Relaxed point defects in Mg8NbSb3N12 (P2)

Each is one defect in a periodic cell, named by the atoms that it adds and removes. Nearby atoms may have rearranged, and its site needn't be the most stable one. Unless it was free, the lattice is the bulk crystal's, which may come from another functional.

One interstitial Sb atom (Mg32N48Nb4Sb13, charge +4, atomic moments summing to 0.8 μB), loosely relaxed in r2SCAN:
97
Lattice="10.7709 0 -0.003 -3.6116 0 10.1897 3.5797 -9.314 5.0933" pbc="T T T"
Mg 10.731 -0.029 0.013
N 9.039 -0.024 1.325
N 0.827 -1.649 1.362
N 6.198 -1.644 1.356
N 3.664 -0.025 1.352
Sb 7.146 -3.098 2.522
Sb 4.445 -1.63 2.527
Sb 9.844 -1.582 2.539
Mg 7.174 -0.037 2.547
Sb 1.773 -3.127 2.552
Mg 1.74 -0.056 2.558
N 10.801 -6.298 3.727
N 8.013 -4.638 3.734
N 10.798 -3.049 3.733
N 8.072 -1.593 3.716
N 5.418 -6.299 3.763
N 2.642 -4.671 3.767
N 5.414 -3.061 3.753
N 2.723 -1.649 3.756
N -0.117 -0.036 3.792
N 5.279 -0.037 3.828
Mg 9.933 -4.657 4.427
Mg 6.119 -7.907 5.135
Mg 11.684 -7.833 5.074
Mg 3.643 -6.244 5.097
Mg 6.224 -4.672 5.084
Mg 3.642 -3.132 5.087
Mg 0.838 -1.549 5.116
Mg 6.198 -1.508 5.126
Mg 3.529 -0.142 5.131
Mg 8.664 -2.804 5.241
Sb 8.702 -6.616 5.253
Mg 1.341 -4.689 5.357
N 9.84 -7.777 6.45
N 7.086 -6.306 6.415
N 4.524 -4.689 6.442
N 9.971 -4.648 6.438
N 1.827 -0.025 6.44
N 7.235 -0.025 6.432
N 4.43 -7.722 6.466
N 1.747 -6.321 6.48
N 7.075 -3.053 6.467
N 1.743 -3.045 6.482
N -0.986 -1.601 6.486
N 4.408 -1.638 6.46
Nb 2.653 -7.81 7.66
Sb 5.296 -6.228 7.662
Sb 10.772 -6.235 7.69
Mg 2.686 -4.691 7.737
Mg 8.035 -4.676 7.653
Sb -0.032 -3.095 7.678
Sb 5.347 -3.125 7.658
Sb 2.67 -1.599 7.679
Sb 8.029 -1.55 7.704
Mg -0.06 -0.034 7.668
Mg 5.373 -0.036 7.666
Nb 7.973 -7.914 7.89
N 8.97 -6.329 8.813
N 8.977 -3.072 8.847
N 6.265 -7.733 8.877
N 11.653 -7.72 8.863
N 3.591 -6.307 8.877
N 0.788 -4.685 8.875
N 6.179 -4.71 8.851
N 3.601 -3.073 8.863
N 0.908 -1.646 8.859
N 6.28 -1.639 8.855
N -1.941 -0.029 8.906
N 3.464 -0.02 8.868
Mg 7.188 -6.184 10.136
Mg 4.39 -4.69 10.137
Mg 7.181 -3.116 10.145
Mg 1.756 -9.261 10.211
Mg 4.406 -7.834 10.197
Mg 9.88 -7.818 10.224
Mg 1.748 -6.206 10.204
Mg 9.845 -4.683 10.199
Mg 1.742 -3.185 10.202
Mg -0.952 -1.549 10.209
Mg 4.466 -1.537 10.182
Mg 1.76 -0.195 10.193
N 2.615 -7.72 11.543
N 8.005 -7.734 11.509
N 5.279 -6.353 11.515
N -0.09 -6.301 11.537
N 2.718 -4.685 11.529
N 8.125 -4.7 11.49
N -0.098 -3.082 11.537
N 5.283 -3.045 11.495
Mg 6.211 -4.701 12.272
Nb 6.337 -7.832 12.585
Nb 0.849 -7.767 12.749
Sb 3.514 -6.239 12.701
Mg 0.86 -4.689 12.741
Sb 8.969 -6.21 12.756
N 4.385 -7.781 13.979
N 9.86 -7.703 13.951

N in place of one Mg atom (Mg31N49Nb4Sb12, charge +1), loosely relaxed in r2SCAN:
96
Lattice="10.7709 0 -0.003 -3.6116 0 10.1897 3.5797 -9.314 5.0933" pbc="T T T"
N 0.907 -1.617 1.321
N 3.664 -0.002 1.307
N 6.247 -1.634 1.424
Sb 7.335 -3.085 2.495
Sb 9.95 -1.539 2.489
Sb 1.828 -3.111 2.556
Sb 4.492 -1.46 2.573
Mg 7.183 -0.009 2.592
N 8.262 -1.619 3.64
N 10.815 -6.261 3.744
N 8.046 -4.644 3.737
N 10.857 -3.044 3.719
N 5.434 -6.243 3.761
N 2.658 -4.648 3.768
N 2.764 -1.621 3.77
N 5.625 -2.966 4.146
Mg 9.062 -3.12 4.997
Mg 8.921 -0.033 5.041
Mg 3.598 -9.241 5.065
Mg 8.947 -9.239 5.113
Mg 6.273 -7.796 5.09
Mg 11.657 -7.794 5.087
Mg 3.563 -6.174 5.087
Mg 8.983 -6.175 5.093
Mg 6.272 -4.826 5.091
Mg 11.658 -4.681 5.088
N 6.277 -2.239 5.091
Mg 0.887 -1.491 5.092
Mg 3.626 -0.036 5.138
Mg 3.485 -3.12 5.183
N 6.923 -2.963 6.053
N 12.673 -9.308 6.371
N 4.439 -7.67 6.424
N 9.834 -7.675 6.422
N 1.731 -6.262 6.436
N 7.109 -6.244 6.419
N 4.497 -4.646 6.443
N 9.889 -4.648 6.413
N -0.987 -1.621 6.411
N 1.687 -3.043 6.46
N 4.284 -1.618 6.539
Mg 5.396 -9.284 7.637
Nb 2.684 -7.748 7.632
Sb 5.357 -6.202 7.633
Sb 10.757 -6.228 7.627
Sb -0.053 -3.108 7.626
Sb 8.055 -1.463 7.6
Mg 5.363 -0.008 7.587
Nb 8.069 -7.712 7.684
Mg 2.627 -4.667 7.664
Mg 8.074 -4.722 7.656
Sb 5.211 -3.085 7.683
Sb 2.596 -1.541 7.692
N 8.925 -3.046 8.749
N 8.811 -9.23 8.811
N 6.281 -7.653 8.843
N 11.678 -7.703 8.839
N 6.203 -4.606 8.778
N 6.3 -1.633 8.755
N 3.515 -9.304 8.852
N 3.6 -6.257 8.857
N 8.992 -6.272 8.857
N 0.772 -4.659 8.863
N 3.551 -3.052 8.913
N 0.868 -1.616 8.861
N -1.891 0 8.873
Mg 7.182 -3.128 10.142
Mg 9.853 -7.907 10.184
Mg 4.465 -7.79 10.183
Mg 1.772 -6.2 10.164
Mg 7.16 -6.199 10.204
Mg 4.467 -4.678 10.184
Mg 9.852 -4.738 10.183
Mg 1.751 -3.128 10.227
Mg -0.919 -1.477 10.184
Mg 4.47 -1.478 10.183
N 5.419 -9.303 11.517
N 2.651 -7.653 11.525
N 8.025 -7.703 11.528
N -0.059 -6.273 11.511
N 5.333 -6.258 11.513
N 8.159 -4.66 11.504
N 5.384 -3.052 11.456
N 10.895 -9.229 11.555
N 2.73 -4.606 11.593
N 0.008 -3.046 11.618
Mg 3.537 -9.283 12.732
Nb 6.249 -7.75 12.731
Nb 0.864 -7.712 12.689
Sb 3.574 -6.204 12.738
Sb 8.949 -6.226 12.739
Mg 0.857 -4.724 12.709
Mg 6.307 -4.669 12.705
N 4.495 -7.669 13.945
N 9.871 -7.675 13.944
N 7.032 -9.308 13.994

N in place of one Mg atom (Mg31N49Nb4Sb12, charge +3), loosely relaxed in r2SCAN:
96
Lattice="10.7709 0 -0.003 -3.6116 0 10.1897 3.5797 -9.314 5.0933" pbc="T T T"
N 6.25 -1.586 1.348
N 3.654 -0.01 1.309
N 0.907 -1.689 1.393
Sb 7.185 -3.065 2.533
Sb 4.463 -1.581 2.523
Sb 9.958 -1.6 2.537
Mg 1.77 -0.039 2.496
Sb 1.822 -3.101 2.56
Mg 7.066 -0.008 2.618
N 10.868 -6.286 3.73
N 8.022 -4.642 3.741
N 5.437 -3.035 3.737
N 8.155 -1.544 3.666
N 5.42 -6.284 3.751
N 2.627 -4.707 3.759
N 10.817 -3.066 3.755
N 2.745 -1.628 3.756
Mg 6.285 -7.84 5.055
Mg 11.521 -7.748 5.099
Mg 8.942 -6.163 5.092
Mg 3.611 -6.099 5.075
Mg 6.288 -4.668 5.07
Mg 11.663 -4.684 5.089
Mg 3.577 -3.125 5.083
Mg 8.971 -3.135 5.086
Mg 0.903 -1.549 5.093
Mg 6.234 -1.527 5.124
Mg 8.96 -0.069 5.106
Mg 3.579 -0.046 5.101
N 3.093 -8.495 5.416
N 12.883 -9.172 6.109
N 4.139 -8.001 6.133
N 9.824 -7.701 6.44
N 7.067 -6.311 6.408
N 4.549 -4.719 6.431
N 9.92 -4.674 6.419
N 1.738 -3.066 6.432
N 7.134 -3.058 6.401
N -0.959 -1.626 6.416
N 4.407 -1.635 6.424
N 1.877 -0.004 6.394
N 1.746 -6.289 6.455
Sb 10.74 -6.188 7.62
Mg 2.662 -4.648 7.621
Mg 8.083 -4.633 7.627
Sb -0.022 -3.088 7.63
Sb 5.383 -3.086 7.609
Sb 2.681 -1.598 7.639
Mg 0.036 -0.043 7.604
Nb 8.086 -7.783 7.662
Sb 5.482 -6.106 7.712
Sb 8.043 -1.553 7.659
Mg 5.391 -0.031 7.702
Nb 2.628 -7.67 7.854
N 3.486 -9.303 8.828
N 6.235 -7.697 8.796
N 11.673 -7.731 8.848
N 3.651 -6.289 8.813
N 8.983 -6.295 8.84
N 3.628 -3.075 8.824
N 9.009 -3.041 8.828
N 6.283 -1.688 8.783
N 0.948 -1.628 8.822
N -1.754 -0.004 8.76
N 8.84 -9.31 8.875
N 0.799 -4.689 8.864
N 6.226 -4.641 8.873
N 3.475 -0.012 8.863
Mg 4.535 -1.514 10.106
Mg 4.516 -7.812 10.2
Mg 7.152 -6.173 10.198
Mg 4.491 -4.616 10.203
Mg 9.831 -4.626 10.154
Mg 1.776 -3.125 10.181
Mg 7.176 -3.064 10.173
Mg -0.99 -1.49 10.191
Mg 1.754 -0.035 10.184
Mg 9.828 -7.812 10.258
Mg 1.698 -6.118 10.268
N 10.807 -9.302 11.547
N 2.649 -7.678 11.488
N 5.339 -6.268 11.506
N 2.754 -4.661 11.512
N 8.111 -4.64 11.489
N -0.054 -3.07 11.529
N 5.326 -2.984 11.516
N 8.052 -7.709 11.557
N -0.099 -6.324 11.604
Sb 8.889 -6.129 12.624
Nb 1.071 -7.826 12.745
Nb 6.241 -7.816 12.739
Sb 3.61 -6.179 12.722
Mg 0.879 -4.679 12.74
Mg 6.261 -4.658 12.728
N 4.524 -7.665 13.926
N 9.996 -8.048 14.378

N in place of one Mg atom (Mg31N49Nb4Sb12, charge -1, atomic moments summing to 1.5 μB), loosely relaxed in r2SCAN:
96
Lattice="10.7709 0 -0.003 -3.6116 0 10.1897 3.5797 -9.314 5.0933" pbc="T T T"
N 6.24 -1.628 1.337
N 8.862 -0.171 1.344
N 3.672 -0.006 1.302
N 0.87 -1.693 1.413
Sb 7.167 -3.114 2.538
Sb 4.481 -1.55 2.526
Mg 1.778 -0.001 2.469
Sb 1.831 -3.114 2.555
Sb 9.915 -1.684 2.624
N 10.805 -6.264 3.717
N 8.003 -4.678 3.736
N 5.424 -3.049 3.737
N 2.743 -1.61 3.747
N 8.126 -1.642 3.742
N -0.105 -0.019 3.71
N 5.417 -6.288 3.751
N 2.63 -4.652 3.751
N 10.821 -3.103 3.798
N 5.314 -0.02 3.763
Mg 11.657 -7.722 5.013
Mg 8.974 -9.294 5.084
Mg 6.263 -7.814 5.117
Mg 3.593 -6.215 5.097
Mg 8.966 -6.195 5.09
Mg 6.287 -4.68 5.068
Mg 11.671 -4.683 5.08
Mg 8.956 -3.154 5.116
Mg 3.596 -3.135 5.074
Mg 0.919 -1.524 5.099
Mg 6.28 -1.513 5.09
N 13.392 -8.961 5.793
N 9.867 -7.7 6.413
N 1.765 -6.287 6.419
N 7.196 -6.256 6.42
N 9.948 -4.67 6.427
N 4.562 -4.636 6.41
N 7.147 -3.06 6.407
N 1.748 -3.049 6.422
N -0.956 -1.623 6.43
N 4.427 -1.609 6.415
N 1.871 -0.014 6.389
N 7.249 -0.014 6.41
N 4.578 -7.558 6.508
Sb 5.444 -6.157 7.644
Sb 10.78 -6.236 7.627
Mg 2.679 -4.635 7.624
Mg 8.096 -4.64 7.63
Sb -0.01 -3.091 7.63
Sb 5.371 -3.102 7.592
Sb 8.051 -1.552 7.647
Sb 2.684 -1.549 7.619
Mg 10.704 -9.307 7.685
Nb 2.802 -7.672 7.658
Nb 8.054 -7.711 7.67
Mg 5.394 -0.007 7.672
N 11.686 -7.7 8.831
N 3.613 -6.272 8.845
N 9.006 -6.275 8.835
N 0.82 -4.654 8.828
N 3.613 -3.069 8.82
N 9.006 -3.037 8.842
N 6.271 -1.693 8.779
N 0.947 -1.618 8.821
N 6.341 -7.688 8.855
N 6.217 -4.665 8.853
N 3.514 -0.005 8.864
Mg 4.446 -1.602 10.113
Mg 1.777 -9.27 10.194
Mg 7.181 -9.31 10.179
Mg 4.489 -7.807 10.202
Mg 9.888 -7.791 10.207
Mg 1.733 -6.211 10.226
Mg 7.173 -6.167 10.188
Mg -0.894 -4.671 10.171
Mg 4.467 -4.687 10.181
Mg 1.763 -3.14 10.176
Mg 7.165 -3.066 10.182
Mg -0.973 -1.484 10.189
N 2.668 -7.686 11.491
N 8.019 -7.696 11.5
N 5.338 -6.282 11.504
N -0.05 -6.23 11.465
N 2.746 -4.663 11.512
N 8.117 -4.658 11.502
N 5.324 -3.069 11.526
N -0.057 -3.039 11.515
Sb 8.994 -6.179 12.637
Mg 3.588 -9.301 12.698
Nb 6.297 -7.715 12.723
Sb 3.559 -6.246 12.711
Mg 0.877 -4.681 12.704
Mg 6.255 -4.685 12.726
Nb 0.858 -7.833 12.891
N 9.858 -7.593 13.822
N 1.768 -9.308 13.896
N 4.509 -7.693 13.931

N in place of one Mg atom (Mg31N49Nb4Sb12, charge -3), loosely relaxed in r2SCAN:
96
Lattice="10.7709 0 -0.003 -3.6116 0 10.1897 3.5797 -9.314 5.0933" pbc="T T T"
N 6.225 -1.638 1.339
N 3.679 -0.009 1.302
N 0.889 -1.715 1.395
N 8.852 -0.211 1.465
Sb 7.168 -3.114 2.544
Sb 4.488 -1.547 2.536
Sb 1.812 -3.112 2.555
Sb 9.887 -1.649 2.582
N 5.422 -6.288 3.749
N 10.814 -6.273 3.719
N 7.998 -4.691 3.743
N 2.628 -4.647 3.745
N 5.412 -3.066 3.739
N 2.744 -1.614 3.745
N -0.076 -0.03 3.743
N 10.803 -3.098 3.782
N 8.099 -1.675 3.781
N 5.308 -0.028 3.769
Mg 11.745 -7.771 5.04
Mg 8.991 -9.283 5.095
Mg 6.251 -7.815 5.121
Mg 3.586 -6.238 5.113
Mg 8.98 -6.204 5.093
Mg 6.28 -4.69 5.082
Mg 11.669 -4.688 5.083
Mg 8.952 -3.152 5.115
Mg 3.595 -3.139 5.082
Mg 0.908 -1.508 5.083
Mg 6.29 -1.519 5.081
N 13.487 -8.876 5.853
N 9.855 -7.696 6.411
N 7.192 -6.255 6.423
N 1.725 -6.22 6.401
N 9.935 -4.661 6.425
N 4.559 -4.611 6.402
N 7.144 -3.062 6.418
N 1.751 -3.036 6.425
N -0.954 -1.622 6.438
N 4.433 -1.596 6.417
N 1.877 -0.015 6.399
N 7.257 -0.012 6.408
N 4.621 -7.541 6.493
Mg 5.326 -9.309 7.536
Nb 2.737 -7.828 7.497
Nb 8.026 -7.684 7.647
Sb 10.793 -6.244 7.629
Mg 2.681 -4.683 7.638
Mg 8.091 -4.646 7.631
Sb -0.003 -3.099 7.629
Sb 5.369 -3.095 7.597
Sb 2.69 -1.549 7.627
Mg 10.705 -9.292 7.692
Sb 5.37 -6.165 7.679
Sb 8.051 -1.547 7.653
Mg 5.404 -0.002 7.676
N 9 -6.265 8.837
N 3.636 -6.239 8.843
N 6.224 -4.662 8.848
N 0.814 -4.637 8.841
N 3.615 -3.046 8.827
N 9.008 -3.036 8.837
N 6.273 -1.693 8.775
N 0.944 -1.611 8.825
N 6.35 -7.699 8.865
N 11.643 -7.69 8.862
N 3.522 -0.005 8.866
Mg 4.454 -7.792 10.149
Mg 1.78 -9.258 10.166
Mg 7.177 -9.306 10.171
Mg 9.897 -7.787 10.184
Mg 1.773 -6.23 10.171
Mg 7.174 -6.17 10.178
Mg -0.89 -4.667 10.167
Mg 4.457 -4.683 10.181
Mg 1.767 -3.137 10.178
Mg 7.157 -3.074 10.18
Mg -0.98 -1.485 10.193
Mg 4.499 -1.55 10.16
N 2.667 -7.686 11.494
N 8.021 -7.698 11.499
N 5.338 -6.292 11.509
N -0.046 -6.222 11.46
N 2.74 -4.665 11.521
N 8.113 -4.666 11.493
N 5.314 -3.121 11.528
N -0.058 -3.04 11.525
Sb 8.998 -6.172 12.63
Mg 3.598 -9.296 12.695
Nb 6.304 -7.712 12.721
Sb 3.559 -6.249 12.711
Mg 0.879 -4.685 12.701
Mg 6.252 -4.685 12.724
Nb 0.857 -7.821 12.877
N 9.858 -7.577 13.801
N 1.776 -9.304 13.885
N 4.507 -7.695 13.934

N in place of one Mg atom (Mg31N49Nb4Sb12, charge +2, atomic moments summing to 0.7 μB), loosely relaxed in r2SCAN:
96
Lattice="10.7709 0 -0.003 -3.6116 0 10.1897 3.5797 -9.314 5.0933" pbc="T T T"
N 6.26 -1.589 1.34
N 3.67 -0.011 1.31
N 0.918 -1.701 1.38
Sb 7.192 -3.071 2.526
Sb 4.476 -1.571 2.527
Sb 9.954 -1.574 2.498
Mg 1.765 -0.04 2.48
Sb 1.815 -3.112 2.554
N 10.855 -6.281 3.738
N 8.022 -4.646 3.74
N 10.81 -3.051 3.744
N 5.442 -3.035 3.733
N 8.162 -1.542 3.653
N 5.417 -6.284 3.76
N 2.625 -4.697 3.765
N 2.745 -1.631 3.751
N 5.276 -0.009 3.784
Mg 6.274 -7.85 5.065
Mg 11.558 -7.747 5.11
Mg 8.948 -6.177 5.098
Mg 3.597 -6.111 5.089
Mg 6.285 -4.66 5.062
Mg 11.662 -4.671 5.089
Mg 3.582 -3.124 5.085
Mg 8.975 -3.128 5.072
Mg 0.9 -1.539 5.083
Mg 6.241 -1.516 5.111
Mg 8.963 -0.057 5.107
Mg 3.587 -0.041 5.101
N 3.148 -8.55 5.407
N 12.88 -9.176 6.134
N 4.212 -8.023 6.151
N 9.848 -7.694 6.436
N 7.084 -6.312 6.405
N 4.531 -4.665 6.406
N 9.919 -4.67 6.412
N 1.73 -3.057 6.43
N 7.135 -3.057 6.394
N -0.963 -1.627 6.418
N 4.41 -1.62 6.428
N 1.878 -0.004 6.397
N 1.768 -6.277 6.456
Sb 10.733 -6.193 7.613
Mg 2.653 -4.635 7.626
Mg 8.068 -4.644 7.621
Sb -0.028 -3.095 7.63
Sb 5.376 -3.094 7.605
Sb 2.68 -1.589 7.637
Mg 0.033 -0.036 7.605
Mg 10.647 -9.304 7.694
Nb 8.034 -7.759 7.676
Sb 5.421 -6.123 7.668
Sb 8.042 -1.561 7.659
Mg 5.403 -0.026 7.713
Nb 2.633 -7.649 7.852
N 3.493 -9.293 8.832
N 6.253 -7.709 8.808
N 11.678 -7.733 8.847
N 8.984 -6.3 8.842
N 6.201 -4.668 8.847
N 3.62 -3.067 8.825
N 9.002 -3.054 8.827
N 6.282 -1.701 8.781
N 0.944 -1.63 8.823
N -1.755 -0.018 8.768
N 3.596 -6.267 8.873
N 0.792 -4.69 8.864
N 3.478 -0.007 8.864
Mg 4.538 -1.509 10.112
Mg 4.507 -7.812 10.211
Mg 9.831 -7.821 10.249
Mg 7.141 -6.172 10.197
Mg 4.477 -4.632 10.191
Mg 9.831 -4.643 10.163
Mg 1.776 -3.122 10.185
Mg 7.173 -3.074 10.169
Mg -0.982 -1.498 10.189
Mg 1.767 -0.019 10.195
Mg 1.71 -6.132 10.272
N 10.812 -9.311 11.54
N 2.645 -7.684 11.509
N 5.336 -6.273 11.509
N 2.748 -4.66 11.518
N 8.107 -4.65 11.485
N -0.048 -3.067 11.53
N 5.327 -3.001 11.505
N 8.055 -7.709 11.564
N -0.099 -6.327 11.605
Sb 8.892 -6.124 12.642
Sb 3.601 -6.186 12.724
Mg 0.879 -4.677 12.741
Mg 6.26 -4.652 12.724
Nb 1.039 -7.841 12.787
Nb 6.248 -7.802 12.751
N 4.518 -7.671 13.931
N 10.009 -8.019 14.358

N in place of one Mg atom (Mg31N49Nb4Sb12, charge -2, atomic moments summing to 0.7 μB), loosely relaxed in r2SCAN:
96
Lattice="10.7709 0 -0.003 -3.6116 0 10.1897 3.5797 -9.314 5.0933" pbc="T T T"
N 6.241 -1.627 1.339
N 3.676 -0.01 1.305
N 0.877 -1.704 1.414
N 8.873 -0.131 1.394
Sb 7.168 -3.112 2.536
Sb 4.49 -1.544 2.533
Sb 1.828 -3.117 2.555
Sb 9.911 -1.658 2.608
N 10.806 -6.267 3.718
N 8.004 -4.679 3.738
N 5.424 -3.055 3.736
N 2.744 -1.615 3.748
N 8.127 -1.647 3.746
N -0.088 -0.031 3.728
N 5.423 -6.287 3.751
N 2.631 -4.649 3.753
N 10.814 -3.098 3.79
N 5.311 -0.026 3.769
Mg 11.656 -7.749 5.014
Mg 8.981 -9.286 5.092
Mg 6.251 -7.818 5.12
Mg 3.6 -6.224 5.097
Mg 8.973 -6.2 5.091
Mg 6.284 -4.685 5.077
Mg 11.67 -4.686 5.083
Mg 8.956 -3.151 5.117
Mg 3.598 -3.139 5.08
Mg 0.915 -1.518 5.096
Mg 6.284 -1.512 5.086
N 13.495 -8.934 5.787
N 9.858 -7.698 6.41
N 1.745 -6.282 6.403
N 7.188 -6.258 6.424
N 9.945 -4.67 6.429
N 4.559 -4.624 6.403
N 7.151 -3.06 6.407
N 1.754 -3.049 6.427
N -0.955 -1.623 6.438
N 4.428 -1.602 6.419
N 1.873 -0.014 6.397
N 7.253 -0.013 6.41
N 4.605 -7.551 6.502
Nb 2.745 -7.784 7.518
Mg 5.354 -9.312 7.562
Sb 10.779 -6.25 7.641
Mg 2.684 -4.677 7.637
Mg 8.091 -4.645 7.631
Sb -0.002 -3.1 7.632
Sb 5.377 -3.1 7.594
Sb 2.688 -1.553 7.63
Mg 10.711 -9.283 7.695
Nb 8.026 -7.688 7.658
Sb 5.39 -6.164 7.675
Sb 8.046 -1.548 7.654
Mg 5.398 -0.004 7.681
N 3.624 -6.273 8.831
N 8.994 -6.267 8.842
N 0.82 -4.65 8.832
N 3.618 -3.06 8.825
N 9.009 -3.036 8.838
N 6.27 -1.698 8.776
N 0.944 -1.614 8.825
N 6.345 -7.706 8.866
N 11.641 -7.688 8.867
N 6.22 -4.664 8.852
N 3.513 -0.007 8.864
Mg 4.488 -1.562 10.142
Mg 1.775 -9.251 10.176
Mg 7.182 -9.31 10.176
Mg 4.454 -7.798 10.161
Mg 9.892 -7.788 10.195
Mg 1.758 -6.233 10.183
Mg 7.173 -6.167 10.182
Mg -0.891 -4.668 10.172
Mg 4.457 -4.687 10.174
Mg 1.771 -3.138 10.177
Mg 7.164 -3.071 10.182
Mg -0.974 -1.485 10.192
N 2.664 -7.686 11.497
N 8.018 -7.697 11.501
N 5.335 -6.283 11.502
N -0.053 -6.227 11.473
N 2.747 -4.661 11.513
N 8.116 -4.66 11.5
N 5.33 -3.073 11.536
N -0.053 -3.037 11.522
Sb 8.992 -6.176 12.644
Mg 3.591 -9.298 12.698
Nb 6.288 -7.717 12.703
Sb 3.555 -6.243 12.712
Mg 0.88 -4.685 12.703
Mg 6.257 -4.685 12.727
Nb 0.848 -7.824 12.882
N 9.847 -7.586 13.825
N 1.768 -9.304 13.892
N 4.503 -7.69 13.932

N in place of one Nb atom (Mg32N49Nb3Sb12, charge +2, atomic moments summing to 1.4 μB), loosely relaxed in r2SCAN:
96
Lattice="10.7709 0 -0.003 -3.6116 0 10.1897 3.5797 -9.314 5.0933" pbc="T T T"
N 9.009 -0.111 1.226
N 0.868 -1.615 1.328
N 6.232 -1.621 1.34
N 3.715 -0.01 1.313
Mg 9.871 -4.637 2.538
Sb 1.797 -3.078 2.528
Sb 7.186 -3.081 2.548
Sb 4.497 -1.581 2.547
Sb 9.876 -1.474 2.515
Mg 4.478 -4.665 2.564
N 5.436 -6.277 3.73
N 8.022 -4.647 3.737
N 5.438 -3.052 3.741
N 10.804 -2.997 3.733
N 2.76 -1.62 3.739
N 8.123 -1.573 3.732
N 10.82 -6.276 3.8
N 2.601 -4.667 3.786
N 0.006 -0.123 3.83
Mg 6.339 -7.82 5.024
Mg 11.585 -4.533 4.992
Mg 3.588 -9.253 5.139
Mg 11.692 -7.865 5.134
Mg 3.641 -6.238 5.104
Mg 8.979 -6.193 5.077
Mg 6.29 -4.674 5.065
Mg 3.601 -3.154 5.071
Mg 8.947 -3.103 5.072
Mg 0.943 -1.55 5.129
Mg 6.297 -1.502 5.073
Mg 3.562 -0.03 5.097
N 4.604 -7.735 6.309
N 9.871 -7.684 6.443
N 7.158 -6.286 6.417
N 4.531 -4.672 6.405
N 9.963 -4.669 6.398
N 1.726 -3.075 6.433
N 7.129 -3.063 6.423
N -0.959 -1.627 6.441
N 4.423 -1.629 6.435
N 1.866 -0.019 6.42
N 1.961 -6.436 6.788
Sb 5.352 -6.275 7.524
Mg 5.321 -9.305 7.618
Mg 10.81 -9.311 7.56
Nb 8.005 -7.816 7.639
Sb 10.627 -6.188 7.639
Mg 8.025 -4.673 7.637
Mg 2.692 -4.555 7.613
Sb -0.024 -3.095 7.648
Sb 5.368 -3.119 7.611
Sb 2.681 -1.559 7.637
Sb 8.056 -1.568 7.627
Mg -0.009 -0.006 7.633
Mg 5.363 -0.01 7.666
N 2.272 -6.925 8.007
N 12.045 -7.542 8.702
N 3.363 -6.508 8.688
N 6.268 -7.692 8.829
N 0.799 -4.689 8.837
N 6.098 -4.74 8.823
N 3.614 -3.081 8.835
N 8.988 -3.073 8.826
N 6.31 -1.651 8.81
N 0.927 -1.632 8.836
N -1.901 -0.019 8.848
N 8.897 -9.297 8.876
N 9.003 -6.298 8.882
N 3.485 -0.02 8.86
Mg 4.462 -1.553 10.131
Mg 1.84 -9.305 10.168
Mg 4.433 -7.856 10.168
Mg 7.109 -6.179 10.189
Mg 9.828 -4.68 10.201
Mg 1.766 -3.133 10.196
Mg 7.175 -3.102 10.195
Mg -0.933 -1.525 10.185
Mg 1.795 -0.009 10.175
Mg 9.682 -7.807 10.293
Mg 1.71 -6.121 10.316
Mg 4.519 -4.569 10.26
N 10.832 -9.3 11.469
N 2.632 -7.691 11.525
N 7.993 -7.688 11.544
N -0.08 -6.292 11.518
N 5.303 -6.284 11.493
N 2.751 -4.661 11.499
N 8.111 -4.66 11.539
N -0.062 -3.06 11.529
N 5.328 -3.026 11.528
Nb 0.882 -7.778 12.72
Nb 6.262 -7.743 12.736
Sb 3.575 -6.212 12.723
Sb 8.946 -6.213 12.769
N 4.503 -7.695 13.935
N 9.869 -7.68 13.969
